Relaxed point defects in VCu3Te4 (P-43m)

Each is one defect in a periodic cell, named by the atoms that it adds and removes. Nearby atoms may have rearranged, and its site needn't be the most stable one. Unless it was free, the lattice is the bulk crystal's, which may come from another functional.

Cu in place of one Te atom (Cu19Te23V6, charge +1), relaxed in r2SCAN+rVV10:
48
Lattice="-5.8457 -5.8457 5.8457 -5.8457 5.8457 5.8457 -5.8457 0 -11.6914" pbc="T T T"
Cu -5.839 0.024 -8.765
Te -10.195 -1.522 -7.272
Te -7.326 1.499 -7.35
Cu -11.662 -2.952 -5.798
V -11.669 -0.008 -5.803
Cu -8.756 0.013 -5.841
V -5.843 0.038 -5.839
Cu -11.668 2.919 -5.801
Cu -10.302 -4.478 -4.446
Te -7.313 -1.462 -4.355
Te -13.139 -1.513 -4.332
Te -10.182 1.481 -4.328
Cu -11.689 0.013 -2.892
Cu -5.841 0.021 -2.908
Te -7.331 -4.324 -1.477
Te -4.363 -1.465 -1.473
Te -13.199 1.506 -1.47
Te -7.327 1.49 -1.459
Te -10.186 4.428 -1.507
Te -10.219 -1.471 -1.45
Cu -8.773 -5.791 0.014
Cu -11.749 -2.872 0.034
Cu -5.837 -2.908 0.019
Cu -14.613 0.027 0.004
V -11.704 0.035 0.026
Cu -8.762 0.004 0.023
V -5.847 0.006 0.028
Cu -2.948 0.017 0.026
V -0.037 -0.021 -0.014
Cu -5.842 2.938 0.021
Cu -11.674 2.96 -0.017
Te -10.227 -4.315 1.494
Te -7.322 -1.475 1.517
Te -1.482 -1.465 1.482
Te -13.225 -1.415 1.527
Te -10.199 1.512 1.486
Te -4.36 1.491 1.52
Te -7.35 4.389 1.487
Cu -11.683 0.037 2.942
Cu -5.824 -0.012 2.965
Te -7.33 -4.375 4.386
Te -10.206 -1.456 4.381
Te -7.301 1.478 4.41
Te -4.386 4.386 4.383
V -11.698 0.022 5.859
Cu -8.75 -0.003 5.883
Te -10.192 1.489 7.349
Cu -11.697 0.012 8.759

Cu in place of one Te atom (Cu19Te23V6, charge -1, atomic moments summing to 1.7 μB), loosely relaxed in r2SCAN+rVV10:
48
Lattice="-5.8457 -5.8457 5.8457 -5.8457 5.8457 5.8457 -5.8457 0 -11.6914" pbc="T T T"
Te -7.382 -1.525 -10.141
Cu -5.842 0.049 -8.805
Te -10.203 -1.54 -7.256
Te -7.315 1.508 -7.338
V -11.671 -5.811 -5.803
Cu -11.647 -3.011 -5.76
V -11.68 -0.024 -5.808
Cu -8.763 0.019 -5.845
V -5.845 0.039 -5.843
Cu -11.689 2.951 -5.833
Cu -10.236 -4.42 -4.357
Te -7.319 -1.471 -4.364
Te -10.208 1.496 -4.351
Te -13.132 -1.526 -4.326
Cu -11.699 0.022 -2.897
Cu -5.844 0.008 -2.913
Te -7.342 -4.329 -1.491
Te -16.003 -1.514 -1.516
Te -10.228 -1.472 -1.453
Te -4.357 -1.461 -1.464
Te -7.335 1.493 -1.475
Te -10.195 4.451 -1.524
Te -13.196 1.507 -1.445
Cu -8.771 -5.803 0.014
Cu -5.846 -2.913 0.007
V -11.705 0.038 0.028
Cu -8.766 0.007 0.018
V -5.854 0.001 0.015
Cu -2.901 0.009 0.01
Cu -14.68 0.065 0.029
Cu -5.843 2.932 0.012
Cu -11.654 2.972 -0.03
Cu -11.747 -2.869 0.055
Te -10.219 -4.325 1.503
Te -7.324 -1.478 1.513
Te -13.236 -1.391 1.516
Te -10.19 1.519 1.488
Te -4.36 1.47 1.5
Te -7.329 4.392 1.489
Cu -11.679 0.034 2.935
Cu -5.815 -0.028 2.965
Te -7.376 -4.294 4.333
Te -10.205 -1.465 4.374
Te -7.304 1.459 4.405
V -11.705 0.013 5.846
Cu -8.75 -0.024 5.887
Te -10.21 1.472 7.338
Cu -11.695 0.01 8.801

Cu in place of one V atom (Cu19Te24V5, charge -4), relaxed in r2SCAN+rVV10:
48
Lattice="-5.8457 -5.8457 5.8457 -5.8457 5.8457 5.8457 -5.8457 0 -11.6914" pbc="T T T"
Cu -5.853 -0.017 -8.956
Te -7.291 1.437 -7.364
Cu -8.778 0.011 -5.854
V -5.848 0.001 -5.835
Cu -11.688 5.84 -5.845
Te -7.342 -1.48 -4.356
Te -10.239 1.529 -4.408
Te -10.088 -4.245 -4.242
Cu -11.697 0.012 -2.944
Cu -5.843 0.003 -2.915
Te -15.908 -1.613 -1.618
Te -7.34 -4.354 -1.489
Te -10.209 -1.473 -1.498
Te -7.346 1.51 -1.504
Te -10.242 4.398 -1.513
Te -4.338 -1.44 -1.44
Te -13.192 1.439 -1.449
Cu -11.7 -2.92 -0.006
Cu -5.838 -2.918 0.007
Cu -14.781 -0.002 -0.001
V -11.674 0.007 0.015
Cu -8.771 0.018 -0.003
V -5.877 0.008 -0.009
Cu -2.75 -0.002 0.007
Cu -11.693 2.928 -0.004
Cu -5.844 2.928 0.002
Cu -8.769 5.834 -0.001
Te -13.198 -1.449 1.446
Te -4.342 1.44 1.446
Te -10.196 -4.355 1.488
Te -7.337 -1.477 1.498
Te -10.191 1.509 1.5
Te -7.302 4.389 1.509
Te -1.631 -1.622 1.615
Cu -11.695 0.005 2.915
Cu -5.841 0.011 2.936
Te -7.45 -4.249 4.239
Te -10.196 -1.475 4.357
Te -4.393 -1.514 4.39
Te -7.292 1.533 4.397
Cu -5.845 -3.087 5.843
V -11.696 0.002 5.843
Cu -8.756 0.016 5.85
V -5.849 -0.007 5.845
Cu -5.846 3.141 5.846
Te -7.301 -1.515 7.297
Te -10.24 1.439 7.36
Cu -11.69 -0.018 8.941

V in place of one Te atom (Cu18Te23V7, charge +1, atomic moments summing to 3.2 μB), relaxed in r2SCAN+rVV10:
48
Lattice="-5.8457 -5.8457 5.8457 -5.8457 5.8457 5.8457 -5.8457 0 -11.6914" pbc="T T T"
Cu -5.842 -0.069 -8.78
Te -7.281 1.469 -7.386
Te -10.17 -1.519 -7.327
Cu -8.746 -0.001 -5.866
V -5.831 -0.008 -5.853
V -11.694 -5.796 -5.824
V -11.657 -0.023 -5.836
Cu -11.672 2.915 -5.848
Te -13.121 -1.539 -4.353
Te -7.321 -1.497 -4.374
Te -10.181 1.475 -4.362
V -10.27 -4.118 -4.204
Cu -11.689 0.007 -2.916
Cu -5.848 -0.004 -2.927
Te -7.339 -4.362 -1.497
Te -10.205 -1.5 -1.493
Te -4.359 -1.486 -1.496
Te -16.058 -1.431 -1.454
Te -13.207 1.475 -1.457
Te -7.326 1.475 -1.49
Te -10.171 4.376 -1.51
Cu -8.762 -5.845 0.007
Cu -11.724 -2.899 0.016
Cu -5.843 -2.927 -0.008
V -11.692 -0.003 0
Cu -8.761 -0.009 -0.008
V -5.847 -0.012 -0.001
Cu -2.935 0.007 -0.012
Cu -11.669 2.926 -0.028
Cu -5.842 2.921 -0.001
Cu -14.692 0.094 0.081
Te -10.221 -4.359 1.477
Te -7.328 -1.497 1.482
Te -13.222 -1.43 1.488
Te -10.196 1.478 1.468
Te -4.359 1.471 1.49
Te -7.326 4.359 1.484
Cu -11.688 0.003 2.921
Cu -5.828 -0.033 2.921
Te -7.363 -4.399 4.314
Te -10.208 -1.494 4.346
Te -7.298 1.45 4.376
Cu -5.904 -2.91 5.736
Cu -8.742 -0.053 5.837
V -11.694 -0.015 5.832
Te -10.182 1.456 7.299
Te -7.338 4.354 7.284
Cu -11.685 0.004 8.747

V in place of one Te atom (Cu18Te23V7, charge -1, atomic moments summing to 1.7 μB), loosely relaxed in r2SCAN+rVV10:
48
Lattice="-5.8457 -5.8457 5.8457 -5.8457 5.8457 5.8457 -5.8457 0 -11.6914" pbc="T T T"
Te -7.339 -1.498 -10.172
Cu -5.782 0.067 -8.85
Te -7.276 1.473 -7.352
Te -10.156 -1.534 -7.291
V -11.663 -0.035 -5.82
Cu -8.751 0.004 -5.83
V -5.845 -0.014 -5.834
Cu -11.687 2.943 -5.84
V -11.594 -5.682 -5.723
Te -7.328 -1.524 -4.354
Te -10.203 1.487 -4.353
V -10.21 -3.987 -4.269
Te -13.138 -1.531 -4.323
Cu -11.683 0.003 -2.899
Cu -5.851 -0.015 -2.914
Te -7.34 -4.354 -1.499
Te -16.016 -1.475 -1.466
Te -10.203 -1.53 -1.485
Te -4.352 -1.486 -1.47
Te -7.334 1.473 -1.483
Te -10.191 4.428 -1.531
Te -13.198 1.469 -1.419
Cu -8.76 -5.838 0.013
Cu -5.844 -2.93 0.003
V -11.679 -0.012 0.007
Cu -8.76 -0.022 -0.002
V -5.845 -0.015 0.007
Cu -2.898 -0.014 0.009
Cu -11.642 2.945 -0.037
Cu -5.843 2.918 0.001
Cu -11.732 -2.899 0.051
Cu -14.729 0.12 0.112
Te -10.215 -4.368 1.504
Te -7.315 -1.494 1.507
Te -13.227 -1.402 1.5
Te -10.173 1.485 1.468
Te -4.344 1.467 1.483
Te -7.312 4.365 1.493
Cu -11.672 0.017 2.923
Cu -5.779 -0.044 2.936
Te -7.403 -4.375 4.288
Te -10.2 -1.491 4.352
Te -7.273 1.445 4.383
Cu -5.969 -2.891 5.716
V -11.693 -0.012 5.837
Cu -8.736 -0.041 5.849
Te -10.189 1.452 7.319
Cu -11.676 -0.006 8.791

V in place of one Te atom (Cu18Te23V7, charge -3, atomic moments summing to 1.7 μB), loosely relaxed in r2SCAN+rVV10:
48
Lattice="-5.8457 -5.8457 5.8457 -5.8457 5.8457 5.8457 -5.8457 0 -11.6914" pbc="T T T"
Te -7.307 -1.457 -10.161
Cu -5.69 0.155 -8.9
Te -7.276 1.479 -7.371
Te -10.17 -1.57 -7.244
V -11.57 -5.673 -5.758
V -11.693 0.022 -5.803
Cu -8.755 0.014 -5.831
V -5.846 -0.007 -5.832
V -10.052 -3.993 -4.439
Te -13.161 -1.542 -4.294
Te -7.35 -1.547 -4.347
Te -10.196 1.526 -4.334
Cu -11.689 0.009 -2.905
Cu -5.857 -0.018 -2.915
Te -10.184 4.425 -1.556
Te -7.342 -4.362 -1.503
Te -10.189 -1.554 -1.521
Te -4.354 -1.477 -1.463
Te -7.333 1.467 -1.474
Te -13.218 1.472 -1.395
Cu -8.771 -5.836 0.012
Cu -11.702 -2.927 0.021
Cu -5.851 -2.926 -0.001
V -11.675 -0.045 0.014
Cu -8.777 -0.032 -0.006
V -5.851 -0.018 0.019
Cu -2.908 -0.005 0.018
Cu -5.841 2.913 0.011
Cu -11.644 2.977 -0.046
Cu -14.665 -0.01 0.085
Te -10.201 -4.35 1.521
Te -13.204 -1.485 1.53
Te -7.323 -1.492 1.512
Te -4.363 1.449 1.51
Te -10.182 1.498 1.47
Te -7.322 4.368 1.488
Cu -11.673 0.007 2.93
Cu -5.827 -0.031 2.986
Te -7.43 -4.371 4.273
Te -10.193 -1.476 4.385
Te -7.336 1.5 4.377
Cu -5.991 -2.943 5.759
V -11.702 -0.003 5.845
Cu -5.851 2.956 5.847
Cu -8.745 -0.011 5.897
Te -10.215 1.47 7.338
Cu -11.695 -0.005 8.782
Te -10.186 -1.5 10.187

V in place of one Te atom (Cu18Te23V7, charge -2, atomic moments summing to 2.7 μB), loosely relaxed in r2SCAN+rVV10:
48
Lattice="-5.8457 -5.8457 5.8457 -5.8457 5.8457 5.8457 -5.8457 0 -11.6914" pbc="T T T"
Cu -5.833 0.159 -8.901
Te -7.36 1.505 -7.35
Te -10.219 -1.559 -7.245
V -11.689 -0.019 -5.838
Cu -8.77 0.005 -5.844
V -5.921 0.008 -5.819
V -11.565 -5.759 -5.713
Cu -11.376 -3.167 -5.532
Te -13.094 -1.558 -4.375
Te -7.444 -1.611 -4.363
Te -10.22 1.495 -4.369
Te -4.447 1.504 -4.299
V -9.565 -4.135 -3.668
Cu -5.96 -0.086 -2.931
Cu -11.696 0.002 -2.924
Te -10.199 -1.624 -1.619
Te -10.22 4.536 -1.6
Te -7.362 -4.32 -1.542
Te -4.361 -1.452 -1.498
Te -13.19 1.507 -1.481
Te -7.364 1.46 -1.488
Cu -8.782 -0.112 -0.071
V -11.651 -0.01 -0.069
Cu -11.651 2.979 -0.062
Cu -8.821 -5.762 0.015
Cu -11.73 -2.891 0.003
Cu -5.847 -2.916 -0.034
V -5.866 -0.012 -0.003
Cu -2.905 0.021 -0.02
Cu -14.736 0.146 0.036
Cu -5.873 2.92 -0.004
Te -10.144 1.503 1.401
Te -7.333 -1.51 1.485
Te -1.522 -1.499 1.511
Te -13.267 -1.34 1.463
Te -4.381 1.463 1.482
Te -7.355 4.415 1.468
Cu -5.83 -0.058 2.94
Cu -11.66 0.062 2.875
Te -10.239 -1.477 4.34
Te -7.272 -4.28 4.421
Te -7.319 1.455 4.366
V -11.737 0.007 5.801
Cu -5.859 2.949 5.832
Cu -8.752 -0.054 5.851
Te -10.226 1.458 7.288
Cu -11.715 0.021 8.784
Te -10.182 -1.485 10.171

V in place of one Cu atom (Cu17Te24V7, charge +2), relaxed in r2SCAN+rVV10:
48
Lattice="-5.8457 -5.8457 5.8457 -5.8457 5.8457 5.8457 -5.8457 0 -11.6914" pbc="T T T"
Cu -5.83 -0.014 -8.764
Te -7.332 1.472 -7.352
Cu -8.768 0.007 -5.847
V -5.851 -0.002 -5.849
Cu -11.679 2.924 -5.833
Te -7.334 -1.47 -4.357
Te -10.154 -4.324 -4.327
Te -10.206 1.472 -4.348
Cu -11.704 -0.02 -2.936
Cu -5.844 0.007 -2.917
Te -7.331 -4.358 -1.488
Te -10.207 -1.462 -1.468
Te -4.356 -1.481 -1.494
Te -13.216 1.519 -1.522
Te -7.336 1.482 -1.479
Te -10.204 4.347 -1.468
Cu -8.769 -5.836 -0.002
Cu -11.705 -2.92 -0.026
Cu -5.847 -2.912 -0.002
V -14.617 -0.026 -0.008
V -11.683 -0.002 0.007
Cu -8.757 0.005 0.007
V -5.846 -0.005 -0.001
Cu -2.929 0.007 -0.011
Cu -11.703 2.922 0.02
Cu -5.846 2.928 -0.002
Te -10.216 -4.353 1.468
Te -13.217 -1.533 1.537
Te -7.332 -1.482 1.493
Te -1.476 -1.463 1.464
Te -10.208 1.469 1.481
Te -4.351 1.485 1.472
Te -7.332 4.374 1.485
Cu -11.693 0.008 2.925
Cu -5.844 0.009 2.911
Te -4.324 4.312 4.292
Te -7.321 -4.375 4.357
Te -10.204 -1.476 4.355
Te -4.353 -1.467 4.35
Te -7.321 1.489 4.368
Cu -5.824 -2.926 5.819
V -11.692 0.001 5.843
Cu -8.767 0.005 5.842
V -5.843 -0.002 5.844
V -5.848 5.845 5.835
Te -7.329 -1.505 7.304
Te -10.199 1.491 7.32
Cu -11.683 0.015 8.752

V in place of one Cu atom (Cu17Te24V7, charge +1, atomic moments summing to 2.7 μB), loosely relaxed in r2SCAN+rVV10:
48
Lattice="-5.8457 -5.8457 5.8457 -5.8457 5.8457 5.8457 -5.8457 0 -11.6914" pbc="T T T"
Cu -5.872 -0.054 -8.767
Te -7.327 1.477 -7.354
V -5.849 -0.004 -5.853
Cu -8.768 0.011 -5.849
Cu -11.731 2.913 -5.796
Te -7.331 -1.472 -4.357
Te -10.255 -4.338 -4.333
Te -10.21 1.476 -4.348
Cu -11.662 -0.058 -2.934
Cu -5.844 0.008 -2.928
Te -7.326 -4.353 -1.491
Te -10.125 -1.498 -1.508
Te -4.372 -1.479 -1.496
Te -13.116 1.511 -1.519
Te -7.32 1.496 -1.493
Te -10.208 4.346 -1.485
Cu -11.655 -2.93 -0.058
Cu -8.771 -5.838 -0.017
Cu -5.849 -2.914 0
V -14.613 -0.033 -0.01
V -11.57 -0.003 0.001
Cu -8.731 0.01 0.003
V -5.847 0.003 0
Cu -2.954 0.009 -0.013
V -0.117 -0.006 -0.003
Cu -11.661 2.931 0.049
Cu -5.844 2.935 -0.001
Te -10.209 -4.362 1.468
Te -13.099 -1.528 1.529
Te -7.321 -1.479 1.494
Te -1.563 -1.501 1.504
Te -10.134 1.507 1.507
Te -4.363 1.494 1.485
Te -7.337 4.375 1.475
Cu -11.65 0.045 2.932
Cu -5.845 0.009 2.922
Te -7.387 -4.343 4.328
Te -4.358 -1.47 4.35
Te -4.437 4.309 4.31
Te -10.2 -1.472 4.362
Te -7.328 1.482 4.365
Cu -5.867 -2.916 5.794
V -11.692 0.005 5.844
V -5.846 -0.005 5.847
Cu -8.766 0.007 5.852
Te -7.33 -1.502 7.322
Te -10.205 1.495 7.327
Cu -11.72 0.039 8.747

Cu in place of one V atom (Cu37Te48V11, charge -3, atomic moments summing to 0.8 μB), relaxed in r2SCAN+rVV10:
96
Lattice="5.8457 11.6914 5.8457 5.8457 5.8457 -11.6914 -5.8457 11.6914 -5.8457" pbc="T T T"
Cu 0 17.53 -14.708
Te 1.464 16.094 -13.19
V 0.012 11.696 -11.688
Cu 2.953 11.684 -11.674
Cu 0.029 14.626 -11.674
V 0.019 17.539 -11.655
Cu 2.932 17.54 -11.685
Cu 2.938 23.395 -11.712
Te 4.395 10.151 -10.246
Te 1.503 13.17 -10.198
Te -1.477 16.046 -10.187
Te 4.378 16.056 -10.211
Te 1.51 19.021 -10.175
Te 4.365 21.905 -10.208
Cu 5.846 11.638 -8.782
Cu 0.021 11.695 -8.752
Cu 5.848 17.554 -8.765
Cu 5.863 23.4 -8.779
Cu 0.009 17.538 -8.748
Te 4.38 13.154 -7.353
Te 1.492 21.905 -7.353
Te 4.417 7.299 -7.331
Te 1.511 10.196 -7.33
Te 7.346 10.193 -7.333
Te -1.472 13.145 -7.288
Te 1.49 16.052 -7.317
Te 7.327 16.084 -7.314
Te 4.348 19.047 -7.337
Te 7.343 21.906 -7.325
Te 4.386 24.887 -7.33
Cu -3.008 11.682 -5.864
V 5.864 11.686 -5.85
Cu 5.821 14.628 -5.867
V 5.811 17.544 -5.856
Cu -0.02 20.473 -5.877
Cu 2.93 23.398 -5.861
V 0.004 5.842 -5.845
Cu 2.947 5.85 -5.837
Cu 0.027 8.775 -5.82
Cu 5.875 8.759 -5.828
V 0.041 11.691 -5.838
Cu 2.948 11.692 -5.85
Cu 0.024 14.606 -5.823
V 0.002 17.532 -5.832
Cu 8.824 17.531 -5.842
Cu 2.91 17.566 -5.847
Cu 5.844 20.476 -5.839
Te -1.496 10.245 -4.396
Te 4.378 10.205 -4.366
Te 7.339 13.2 -4.392
Te 4.34 16.063 -4.364
Te 1.463 19.049 -4.363
Te 7.328 18.999 -4.392
Te 4.357 21.921 -4.352
Te 1.493 7.309 -4.346
Te 1.52 13.174 -4.346
Te -4.261 13.251 -4.275
Te -1.478 16.038 -4.348
Te 10.107 15.99 -4.279
Cu 0.009 5.806 -2.912
Cu 0.001 11.696 -2.931
Cu 5.857 11.714 -2.947
Cu -0.012 17.56 -2.919
Cu 5.836 17.552 -2.929
Te 1.576 21.834 -1.604
Te 1.45 4.302 -1.457
Te -1.469 7.325 -1.486
Te 4.344 7.304 -1.474
Te 1.481 10.21 -1.489
Te -1.48 13.174 -1.486
Te 4.36 13.196 -1.516
Te 1.492 16.064 -1.496
Te 7.346 16.075 -1.499
Te 4.372 19.042 -1.471
Te -1.444 19.06 -1.451
Cu -0.01 2.769 -0.014
V 0.008 5.833 0
Cu 2.916 5.786 -0.005
Cu 0.025 8.753 0.015
V 0.008 11.698 -0.001
Cu 2.929 11.707 -0.027
V 5.842 11.7 -0.044
Cu 0.005 14.62 -0.009
Cu 5.852 14.627 -0.023
V 0.004 17.53 -0.004
Cu 2.919 17.558 0.003
Cu 0.007 20.618 -0.006
Cu 0.004 23.364 -0.014
Te 1.451 19.062 1.442
Te 1.501 7.297 1.491
Te 4.378 10.243 1.465
Te 1.494 13.179 1.479
Te 7.302 13.156 1.468
Te 4.358 16.047 1.477
Cu 5.85 11.69 2.971
Te 4.28 13.195 4.278
